Relaxed structures from a DFT study of gaseous Pd(CO)4; name: tetracarbonylpalladium

They can include metastable forms and fragments. An ion may have rearranged or come apart. Learned potentials proposed many of the starting structures.

The neutral form of Pd(CO)4 (4 C, 4 O and 1 Pd atoms, singlet), relaxed in ωB97X-D3(BJ):
9
pbc="F F F"
Pd -0.003 0.001 0.003
C -1.948 -0.55 0.137
O -3.034 -0.859 0.208
C 0.609 0.786 1.768
O 0.954 1.225 2.751
C 0.209 1.387 -1.46
O 0.329 2.161 -2.275
C 1.127 -1.622 -0.441
O 1.756 -2.528 -0.691

The cation of Pd(CO)4 (4 C, 4 O and 1 Pd atoms, charge +1, doublet), relaxed in ωB97X-D3(BJ):
9
pbc="F F F"
Pd 0 0 0
C 0.467 0.592 -1.991
O 0.731 0.918 -3.027
C -1.189 1.722 0.394
O -1.833 2.614 0.591
C -1.098 -1.24 1.337
O -1.664 -1.877 2.061
C 1.82 -1.074 0.259
O 2.767 -1.656 0.377

The anion of Pd(CO)4 (4 C, 4 O and 1 Pd atoms, charge -1, doublet), relaxed in ωB97X-D3(BJ):
9
pbc="F F F"
Pd 0.626 0.235 -0.549
C 1.22 -0.536 1.123
O 1.543 -1.016 2.123
C -2.146 -1.13 1.49
O -2.064 -0.368 2.32
C 1.579 -0.131 -2.193
O 2.141 -0.357 -3.176
C -0.964 1.337 -0.568
O -1.933 1.966 -0.569
